Relaxed structures: P213 CoSi(110) on I4/m Nb5Se4(100)

4 cells of CoSi(110) on 3 of Nb5Se4(100), with [1-1-2] along [001]; the film is strained by −2.0% and −3.6% in the plane and +2.4% along its normal. The learned potential PET-MAD placed the film on the substrate, for up to three pairs of terminations. DFT then relaxed up to 6 Å on each side of the interface, with the rest of the substrate held and the rest of the film rigid, and the same atoms of each slab alone.

The strained slab of P213 CoSi(110) alone (64 Co and 64 Si atoms), relaxed in r2SCAN+rVV10:
128
Lattice="-10.3329 0 0 -3.4443 -9.9042 0 0 0 25.6" pbc="T T F"
Si -6.077 -8.185 6.71
Si -2.633 -5.709 6.71
Si -9.521 -3.233 6.71
Si -6.077 -0.757 6.71
Si -11.622 -9.209 7.225
Si -8.177 -6.733 7.225
Si -4.733 -4.257 7.225
Si -1.289 -1.781 7.225
Co -8.113 -8.963 7.333
Co -4.669 -6.487 7.333
Co -11.558 -4.011 7.333
Co -8.113 -1.535 7.333
Co -10.2 -7.632 7.96
Co -6.756 -5.156 7.96
Co -3.312 -2.68 7.96
Co -10.2 -0.204 7.96
Co -12.799 -7.522 8.145
Co -9.354 -5.046 8.145
Co -5.91 -2.57 8.145
Co -2.466 -0.094 8.145
Si -4.432 -8.327 8.726
Si -11.321 -5.851 8.726
Si -7.877 -3.375 8.726
Si -4.432 -0.899 8.726
Co -6.535 -7.561 8.889
Co -3.091 -5.085 8.889
Co -9.979 -2.609 8.889
Co -6.535 -0.133 8.889
Si -8.653 -8.293 9.443
Si -5.209 -5.817 9.443
Si -1.765 -3.341 9.443
Si -8.653 -0.865 9.443
Si -11.253 -8.275 9.812
Si -7.809 -5.8 9.813
Si -4.365 -3.323 9.812
Si -0.92 -0.847 9.812
Si -6.407 -9.233 10.393
Co -13.301 -8.986 10.441
Si -2.963 -6.757 10.393
Co -9.857 -6.51 10.441
Si -9.852 -4.28 10.393
Co -6.412 -4.034 10.441
Si -6.407 -1.804 10.393
Co -2.968 -1.558 10.441
Co -5.049 -7.565 11.081
Co -11.938 -5.089 11.081
Co -8.494 -2.613 11.081
Co -5.049 -0.137 11.081
Co -7.628 -7.532 11.347
Co -4.184 -5.055 11.347
Co -11.073 -2.579 11.347
Co -7.628 -0.103 11.347
Si -9.627 -8.299 12.003
Co -11.718 -7.549 11.979
Si -6.183 -5.823 12.003
Co -8.273 -5.073 11.979
Si -2.738 -3.347 12.003
Co -4.829 -2.597 11.979
Si -9.627 -0.871 12.003
Co -1.385 -0.121 11.979
Si -3.495 -8.292 12.61
Si -10.384 -5.816 12.61
Si -6.939 -3.34 12.61
Si -3.495 -0.864 12.61
Si -6.075 -8.286 13.001
Si -2.631 -5.81 13.001
Si -9.52 -3.334 13.001
Si -6.075 -0.858 13.001
Si -11.573 -9.221 13.566
Co -8.133 -8.989 13.592
Si -8.128 -6.745 13.566
Co -4.689 -6.512 13.592
Si -4.684 -4.269 13.566
Co -11.578 -4.036 13.592
Si -1.24 -1.793 13.566
Co -8.133 -1.56 13.592
Co -10.209 -7.554 14.225
Co -6.765 -5.078 14.225
Co -3.32 -2.602 14.225
Co -10.209 -0.126 14.225
Co -12.803 -7.542 14.485
Co -9.358 -5.066 14.485
Co -5.914 -2.59 14.485
Co -2.47 -0.113 14.485
Co -6.552 -7.554 15.133
Co -3.108 -5.078 15.133
Co -9.996 -2.602 15.133
Co -6.552 -0.126 15.133
Si -4.477 -8.291 15.175
Si -11.365 -5.815 15.175
Si -7.921 -3.339 15.175
Si -4.477 -0.863 15.175
Si -8.657 -8.313 15.76
Si -5.213 -5.837 15.76
Si -1.769 -3.361 15.76
Si -8.657 -0.885 15.76
Si -11.245 -8.28 16.124
Si -7.8 -5.803 16.124
Si -4.356 -3.328 16.124
Si -0.912 -0.851 16.124
Co -13.306 -8.978 16.661
Co -9.862 -6.502 16.661
Co -6.418 -4.025 16.661
Co -2.973 -1.549 16.661
Si -6.423 -9.194 16.84
Si -2.979 -6.718 16.84
Si -9.867 -4.242 16.84
Si -6.423 -1.766 16.84
Co -5.029 -7.562 17.39
Co -11.918 -5.086 17.39
Co -8.473 -2.61 17.39
Co -5.029 -0.133 17.39
Co -7.676 -7.502 17.578
Co -4.231 -5.026 17.578
Co -11.12 -2.55 17.578
Co -7.676 -0.073 17.578
Co -11.692 -7.547 18.232
Co -8.248 -5.071 18.232
Co -4.804 -2.595 18.232
Co -1.359 -0.118 18.232
Si -9.629 -8.342 18.302
Si -6.184 -5.866 18.302
Si -2.74 -3.39 18.302
Si -9.629 -0.914 18.302
Si -3.405 -8.354 18.823
Si -10.294 -5.878 18.823
Si -6.85 -3.402 18.823
Si -3.405 -0.926 18.823
